Relaxed crystal structures

CaGdCoO4 (I4mm), relaxed in r2SCAN:
{"group": "I4mm", "cell": {"a": 3.692, "c": 11.729}, "sites": [["Ca", "2a", 0, 0, 0], ["Gd", "2a", 0, 0, 0.2801], ["Co", "2a", 0, 0, 0.634], ["O", "2a", 0, 0, 0.4714], ["O", "2a", 0, 0, 0.806], ["O", "4b", 0, 0.5, 0.1473]]}

CaGdCrO4 (Aem2), relaxed in r2SCAN:
{"group": "Aem2", "cell": {"a": 5.505, "b": 5.301, "c": 11.646}, "sites": [["Ca", "4c", 0.2324, 0.25, 0], ["Gd", "4c", 0.2696, 0.25, 0.2839], ["Cr", "4c", 0.2502, 0.25, 0.639], ["O", "4a", 0, 0, 0.1662], ["O", "4b", 0.5, 0, 0.1262], ["O", "4c", 0.1913, 0.25, 0.4688], ["O", "4c", 0.3161, 0.25, 0.8116]]}

GdTiNbN4 (Cmc21), relaxed in r2SCAN:
{"group": "Cmc2_1", "cell": {"a": 3.1, "b": 10.134, "c": 10.313}, "sites": [["Gd", "4a", 0, 0.39, 0.25], ["Ti", "4a", 0, 0.14, 0.0697], ["Nb", "4a", 0, 0.1293, 0.4298], ["N", "4a", 0, 0.0609, 0.2521], ["N", "4a", 0, 0.499, 0.0007], ["N", "4a", 0, 0.2404, 0.6121], ["N", "4a", 0, 0.235, 0.8909]]}

GdTiMoN4 (Cmc21), relaxed in r2SCAN:
{"group": "Cmc2_1", "cell": {"a": 3.056, "b": 10.024, "c": 10.309}, "sites": [["Gd", "4a", 0, 0.3806, 0.25], ["Ti", "4a", 0, 0.1385, 0.0562], ["Mo", "4a", 0, 0.1223, 0.4282], ["N", "4a", 0, 0.0662, 0.2611], ["N", "4a", 0, 0.5028, 0.0035], ["N", "4a", 0, 0.2352, 0.6109], ["N", "4a", 0, 0.2323, 0.8904]]}

GdNbVN4 (Cmc21), relaxed in r2SCAN:
{"group": "Cmc2_1", "cell": {"a": 3.094, "b": 9.941, "c": 10.324}, "sites": [["Gd", "4a", 0, 0.3825, 0.25], ["V", "4a", 0, 0.1213, 0.0807], ["Nb", "4a", 0, 0.1383, 0.4505], ["N", "4a", 0, 0.0647, 0.2405], ["N", "4a", 0, 0.4997, 0.0059], ["N", "4a", 0, 0.2364, 0.6145], ["N", "4a", 0, 0.2342, 0.8916]]}

GdNbVN4 (Amm2), relaxed in r2SCAN:
{"group": "Amm2", "cell": {"a": 10.19, "b": 3.076, "c": 9.932}, "sites": [["Gd", "2a", 0, 0, 0.385], ["Gd", "2b", 0.5, 0, 0.6149], ["V", "4c", 0.1751, 0, 0.1304], ["Nb", "4c", 0.3107, 0, 0.8695], ["N", "2a", 0, 0, 0.0722], ["N", "2b", 0.5, 0, 0.9343], ["N", "4c", 0.2409, 0, 0.5015], ["N", "4c", 0.3554, 0, 0.2304], ["N", "4c", 0.1353, 0, 0.7607]]}

GdTiVN4 (Amm2), relaxed in r2SCAN:
{"group": "Amm2", "cell": {"a": 10.015, "b": 3.029, "c": 9.85}, "sites": [["Gd", "2a", 0, 0, 0.387], ["Gd", "2b", 0.5, 0, 0.6065], ["V", "4c", 0.1811, 0, 0.1313], ["Ti", "4c", 0.3161, 0, 0.8633], ["N", "2a", 0, 0, 0.0708], ["N", "2b", 0.5, 0, 0.9279], ["N", "4c", 0.2422, 0, 0.4971], ["N", "4c", 0.3531, 0, 0.2282], ["N", "4c", 0.1363, 0, 0.7536]]}

GdTiNbN4 (Amm2), relaxed in r2SCAN:
{"group": "Amm2", "cell": {"a": 10.298, "b": 3.101, "c": 10.135}, "sites": [["Gd", "2a", 0, 0, 0.391], ["Gd", "2b", 0.5, 0, 0.609], ["Ti", "4c", 0.1743, 0, 0.135], ["Nb", "4c", 0.3153, 0, 0.8656], ["N", "2a", 0, 0, 0.06], ["N", "2b", 0.5, 0, 0.9385], ["N", "4c", 0.2486, 0, 0.4977], ["N", "4c", 0.3604, 0, 0.2358], ["N", "4c", 0.1386, 0, 0.7602]]}

GdTiMoN4 (C2/m), relaxed in r2SCAN:
{"group": "C2/m", "cell": {"a": 9.996, "b": 3.07, "c": 10.303, "beta": 88.99}, "sites": [["Gd", "4i", 0.3784, 0, 0.2462], ["Ti", "4i", 0.134, 0, 0.0534], ["Mo", "4i", 0.1219, 0, 0.4239], ["N", "4i", 0.0652, 0, 0.2579], ["N", "2b", 0, 0.5, 0], ["N", "2d", 0, 0.5, 0.5], ["N", "4i", 0.2358, 0, 0.6103], ["N", "4i", 0.2365, 0, 0.8909]]}

GdTiNbN4 (I212121), relaxed in r2SCAN:
{"group": "I2_12_12_1", "cell": {"a": 7.259, "b": 7.009, "c": 7.142}, "sites": [["Gd", "4a", 0.3864, 0, 0.25], ["Ti", "4b", 0.25, 0.4622, 0], ["Nb", "4c", 0, 0.25, 0.2832], ["N", "8d", 0.0156, -0.0271, 0.0559], ["N", "8d", 0.2697, 0.3028, 0.2166]]}

GdCrNbN4 (Amm2), relaxed in r2SCAN:
{"group": "Amm2", "cell": {"a": 10.194, "b": 3.102, "c": 9.871}, "sites": [["Gd", "2a", 0, 0, 0.385], ["Gd", "2b", 0.5, 0, 0.6172], ["Cr", "4c", 0.1719, 0, 0.1346], ["Nb", "4c", 0.3097, 0, 0.8732], ["N", "2a", 0, 0, 0.0826], ["N", "2b", 0.5, 0, 0.9379], ["N", "4c", 0.2405, 0, 0.5041], ["N", "4c", 0.3538, 0, 0.236], ["N", "4c", 0.1366, 0, 0.7649]]}
